Relaxed surfaces of ScInAl2O6 (P21/m)

Miller indices refer to the conventional cell with roughly a = 5.2 Å, b = 7.2 Å, c = 5.0 Å, beta = 90.2°. A slab's termination, or an adsorbate's site, needn't be the most stable one. Unless it was free, the lattice is the bulk crystal's, which may come from another functional.

A (12-1) slab (12 Al, 6 In, 36 O and 6 Sc atoms), relaxed in r2SCAN:
60
Lattice="7.2419 0 0 0.3346 10.2639 0 0 0 22.2099" pbc="T T F"
O 0.578 3.65 7.539
O 3.34 1.658 7.671
O 3.928 6.877 7.653
O 0.316 8.545 7.669
O 5.535 10.009 7.961
O 5.371 4.601 8.336
Sc 5.566 7.946 8.303
In 2.1 7.807 8.362
In 5.052 2.546 8.466
Sc 1.612 2.45 8.584
Al 7.26 4.952 8.579
Al 3.678 5.325 8.623
Al 7.271 10.118 8.571
Al 3.562 0.168 8.697
O 1.785 5.715 8.653
O 1.65 0.009 8.852
O 6.829 1.632 9.148
O 3.145 3.681 9.47
O 6.626 6.588 9.516
O 4.068 8.761 9.545
O 4.099 1.17 10.123
O 0.272 4.154 10.216
O 6.953 9.341 10.2
O 3.866 6.086 10.277
O 1.8 7.703 10.54
Sc 1.892 5.402 10.81
O 1.616 2.006 10.948
Al 3.454 2.624 11.105
Al 7.075 2.624 11.105
In 5.645 5.325 11.101
Al 3.621 7.756 11.105
Al 7.242 7.756 11.105
In 1.597 10.187 11.109
O 5.292 3.242 11.262
Sc 5.35 10.11 11.4
O 5.442 7.809 11.67
O 3.376 9.426 11.933
O 6.636 1.094 11.994
O 0.289 6.171 12.01
O 2.809 4.079 12.087
O 3.762 1.567 12.74
O 3.174 6.751 12.665
O 0.615 8.924 12.694
O 7.32 3.617 13.062
O 5.258 5.239 13.358
Al 3.345 5.08 13.513
Al 6.89 0.296 13.63
Sc 5.295 2.798 13.626
Al 7.213 5.394 13.639
O 5.457 9.798 13.557
Al 3.564 10.187 13.587
In 1.855 2.702 13.744
In 5.142 7.705 13.848
O 1.537 0.647 13.874
Sc 1.676 7.566 13.907
O 1.707 5.503 14.249
O 3.567 3.59 14.539
O 6.926 6.967 14.541
O 3.314 8.635 14.557
O 6.329 1.598 14.671

A (12-1) slab with F added as an adsorbate (12 Al, 1 F, 6 In, 36 O and 6 Sc atoms, net moment 1 μB), relaxed in r2SCAN with the first 35 atoms held:
61
Lattice="7.2419 0 0 0.3346 10.2639 0 0 0 22.2099" pbc="T T F"
O 0.578 3.65 6.289
O 3.34 1.658 6.421
O 3.928 6.877 6.403
O 0.316 8.545 6.419
O 5.535 10.009 6.711
O 5.371 4.601 7.086
In 2.1 7.807 7.112
Sc 5.566 7.946 7.053
In 5.052 2.546 7.216
Sc 1.612 2.45 7.334
Al 7.26 4.952 7.329
Al 7.271 10.118 7.321
Al 3.562 0.168 7.447
Al 3.678 5.325 7.373
O 1.785 5.715 7.403
O 1.65 0.009 7.602
O 6.829 1.632 7.898
O 3.145 3.681 8.22
O 6.626 6.588 8.266
O 4.068 8.761 8.295
O 4.099 1.17 8.873
O 0.272 4.154 8.966
O 3.866 6.086 9.027
O 6.953 9.341 8.95
O 1.8 7.703 9.29
Sc 1.892 5.402 9.56
O 1.616 2.006 9.698
Al 3.454 2.624 9.855
Al 7.075 2.624 9.855
In 5.645 5.325 9.851
Al 3.621 7.756 9.855
Al 7.242 7.756 9.855
In 1.597 10.187 9.859
O 5.292 3.242 10.012
Sc 5.35 10.11 10.15
O 5.441 7.859 10.474
O 6.629 1.085 10.732
O 0.283 6.16 10.733
O 3.388 9.468 10.675
O 2.851 4.096 10.874
O 3.142 6.779 11.409
O 3.772 1.586 11.469
O 0.664 8.935 11.469
O 7.266 3.53 11.838
O 5.315 5.134 12.007
Sc 5.223 2.889 12.249
Al 3.166 0.007 12.316
Al 6.965 0.242 12.309
Al 7.164 5.398 12.36
O 5.483 9.871 12.38
In 1.901 2.859 12.455
Al 3.422 5.202 12.459
O 1.494 0.796 12.602
Sc 1.708 7.521 12.727
In 5.066 7.75 12.733
O 1.625 5.379 12.962
O 6.919 6.991 13.24
O 3.649 3.574 13.309
O 3.227 8.801 13.287
O 6.2 1.431 13.439
F 3.911 6.286 13.838

A (12-1) slab with F added as an adsorbate (12 Al, 1 F, 6 In, 36 O and 6 Sc atoms, net moment 1 μB), relaxed in r2SCAN with the first 35 atoms held:
61
Lattice="7.2419 0 0 0.3346 10.2639 0 0 0 22.2099" pbc="T T F"
O 0.578 3.65 6.289
O 3.34 1.658 6.421
O 3.928 6.877 6.403
O 0.316 8.545 6.419
O 5.535 10.009 6.711
O 5.371 4.601 7.086
In 2.1 7.807 7.112
Sc 5.566 7.946 7.053
In 5.052 2.546 7.216
Sc 1.612 2.45 7.334
Al 7.26 4.952 7.329
Al 7.271 10.118 7.321
Al 3.562 0.168 7.447
Al 3.678 5.325 7.373
O 1.785 5.715 7.403
O 1.65 0.009 7.602
O 6.829 1.632 7.898
O 3.145 3.681 8.22
O 6.626 6.588 8.266
O 4.068 8.761 8.295
O 4.099 1.17 8.873
O 0.272 4.154 8.966
O 3.866 6.086 9.027
O 6.953 9.341 8.95
O 1.8 7.703 9.29
Sc 1.892 5.402 9.56
O 1.616 2.006 9.698
Al 3.454 2.624 9.855
Al 7.075 2.624 9.855
In 5.645 5.325 9.851
Al 3.621 7.756 9.855
Al 7.242 7.756 9.855
In 1.597 10.187 9.859
O 5.292 3.242 10.012
Sc 5.35 10.11 10.15
O 5.443 7.806 10.429
O 6.605 1.109 10.736
O 3.395 9.446 10.737
O 2.787 4.08 10.847
O 0.289 6.133 10.77
O 3.768 1.633 11.439
O 3.164 6.747 11.388
O 0.592 8.872 11.399
O 7.313 3.539 12.064
O 5.266 5.207 12.061
Al 3.327 5.119 12.238
Al 6.915 0.2 12.279
Sc 5.208 2.854 12.337
O 5.516 9.816 12.329
Al 7.222 5.379 12.428
O 1.427 0.621 12.483
Al 3.596 10.252 12.53
In 1.979 2.624 12.595
In 5.146 7.712 12.605
Sc 1.69 7.567 12.652
O 1.719 5.537 13.014
O 3.618 3.685 13.29
O 6.91 6.955 13.3
O 3.331 8.572 13.309
O 6.317 1.47 13.463
F 3.48 1.032 13.91

A (12-1) slab with F added as an adsorbate (12 Al, 1 F, 6 In, 36 O and 6 Sc atoms, net moment 1 μB), relaxed in r2SCAN with the first 35 atoms held:
61
Lattice="7.2419 0 0 0.3346 10.2639 0 0 0 22.2099" pbc="T T F"
O 0.578 3.65 6.289
O 3.34 1.658 6.421
O 3.928 6.877 6.403
O 0.316 8.545 6.419
O 5.535 10.009 6.711
O 5.371 4.601 7.086
In 2.1 7.807 7.112
Sc 5.566 7.946 7.053
In 5.052 2.546 7.216
Sc 1.612 2.45 7.334
Al 7.26 4.952 7.329
Al 7.271 10.118 7.321
Al 3.562 0.168 7.447
Al 3.678 5.325 7.373
O 1.785 5.715 7.403
O 1.65 0.009 7.602
O 6.829 1.632 7.898
O 3.145 3.681 8.22
O 6.626 6.588 8.266
O 4.068 8.761 8.295
O 4.099 1.17 8.873
O 0.272 4.154 8.966
O 3.866 6.086 9.027
O 6.953 9.341 8.95
O 1.8 7.703 9.29
Sc 1.892 5.402 9.56
O 1.616 2.006 9.698
Al 3.454 2.624 9.855
Al 7.075 2.624 9.855
In 5.645 5.325 9.851
Al 3.621 7.756 9.855
Al 7.242 7.756 9.855
In 1.597 10.187 9.859
O 5.292 3.242 10.012
Sc 5.35 10.11 10.15
O 5.44 7.841 10.437
O 0.262 6.126 10.739
O 3.391 9.46 10.681
O 6.649 1.091 10.79
O 2.792 4.097 10.852
O 0.625 8.87 11.355
O 3.765 1.624 11.481
O 3.192 6.822 11.475
O 7.283 3.581 11.955
O 5.227 5.142 12.034
Sc 5.223 2.902 12.264
Al 3.312 5.166 12.27
O 5.442 9.879 12.347
Al 3.542 10.227 12.334
Al 7.191 5.397 12.388
Al 6.977 0.112 12.482
In 1.902 2.753 12.459
O 1.548 0.739 12.552
In 5.074 7.764 12.629
Sc 1.535 7.698 12.857
O 1.673 5.563 13.016
O 3.578 3.65 13.287
O 6.782 6.883 13.287
O 3.301 8.721 13.336
O 6.217 1.514 13.443
F 0.489 9.272 13.836

A (12-1) slab (12 Al, 6 In, 36 O and 6 Sc atoms), relaxed in HSE06+D4 with the first 35 atoms held:
60
Lattice="7.2419 0 0 0.3346 10.2639 0 0 0 22.2099" pbc="T T F"
O 0.578 3.65 6.289
O 3.34 1.658 6.421
O 3.928 6.877 6.403
O 0.316 8.545 6.419
O 5.535 10.009 6.711
O 5.371 4.601 7.086
In 2.1 7.807 7.112
Sc 5.566 7.946 7.053
In 5.052 2.546 7.216
Sc 1.612 2.45 7.334
Al 7.26 4.952 7.329
Al 7.271 10.118 7.321
Al 3.562 0.168 7.447
Al 3.678 5.325 7.373
O 1.785 5.715 7.403
O 1.65 0.009 7.602
O 6.829 1.632 7.898
O 3.145 3.681 8.22
O 6.626 6.588 8.266
O 4.068 8.761 8.295
O 4.099 1.17 8.873
O 0.272 4.154 8.966
O 3.866 6.086 9.027
O 6.953 9.341 8.95
O 1.8 7.703 9.29
Sc 1.892 5.402 9.56
O 1.616 2.006 9.698
Al 3.454 2.624 9.855
Al 7.075 2.624 9.855
In 5.645 5.325 9.851
Al 3.621 7.756 9.855
Al 7.242 7.756 9.855
In 1.597 10.187 9.859
O 5.292 3.242 10.012
Sc 5.35 10.11 10.15
O 5.442 7.815 10.416
O 6.636 1.09 10.723
O 0.289 6.17 10.741
O 3.375 9.431 10.664
O 2.805 4.08 10.82
O 3.173 6.748 11.397
O 0.617 8.928 11.433
O 3.766 1.568 11.475
O 7.324 3.616 11.797
O 5.259 5.234 12.079
Al 3.345 5.081 12.238
Sc 5.291 2.803 12.347
O 5.455 9.802 12.281
Al 3.56 10.188 12.31
Al 6.891 0.305 12.354
In 1.861 2.702 12.448
Al 7.214 5.394 12.363
O 1.538 0.658 12.592
Sc 1.68 7.561 12.619
In 5.152 7.721 12.573
O 1.707 5.513 12.968
O 3.56 3.59 13.25
O 6.923 6.969 13.252
O 3.319 8.629 13.266
O 6.322 1.603 13.382

A (12-1) slab with F added as an adsorbate (12 Al, 1 F, 6 In, 36 O and 6 Sc atoms, net moment 1 μB), relaxed in HSE06+D4 with the first 35 atoms held:
61
Lattice="7.2419 0 0 0.3346 10.2639 0 0 0 22.2099" pbc="T T F"
O 0.578 3.65 6.289
O 3.34 1.658 6.421
O 3.928 6.877 6.403
O 0.316 8.545 6.419
O 5.535 10.009 6.711
O 5.371 4.601 7.086
In 2.1 7.807 7.112
Sc 5.566 7.946 7.053
In 5.052 2.546 7.216
Sc 1.612 2.45 7.334
Al 7.26 4.952 7.329
Al 7.271 10.118 7.321
Al 3.562 0.168 7.447
Al 3.678 5.325 7.373
O 1.785 5.715 7.403
O 1.65 0.009 7.602
O 6.829 1.632 7.898
O 3.145 3.681 8.22
O 6.626 6.588 8.266
O 4.068 8.761 8.295
O 4.099 1.17 8.873
O 0.272 4.154 8.966
O 3.866 6.086 9.027
O 6.953 9.341 8.95
O 1.8 7.703 9.29
Sc 1.892 5.402 9.56
O 1.616 2.006 9.698
Al 3.454 2.624 9.855
Al 7.075 2.624 9.855
In 5.645 5.325 9.851
Al 3.621 7.756 9.855
Al 7.242 7.756 9.855
In 1.597 10.187 9.859
O 5.292 3.242 10.012
Sc 5.35 10.11 10.15
O 5.44 7.846 10.426
O 0.261 6.126 10.719
O 3.39 9.466 10.662
O 6.645 1.093 10.781
O 2.788 4.099 10.836
O 0.629 8.874 11.338
O 3.77 1.631 11.472
O 3.204 6.824 11.465
O 7.287 3.586 11.94
O 5.227 5.13 12.009
Sc 5.218 2.923 12.231
Al 3.309 5.169 12.249
O 5.441 9.883 12.314
Al 3.541 10.228 12.309
Al 6.97 0.118 12.45
In 1.904 2.752 12.416
Al 7.194 5.404 12.363
O 1.549 0.747 12.517
In 5.075 7.782 12.595
Sc 1.536 7.708 12.825
O 1.672 5.585 12.984
O 6.773 6.894 13.241
O 3.568 3.651 13.25
O 3.302 8.723 13.301
O 6.249 1.551 13.433
F 0.48 9.285 13.805
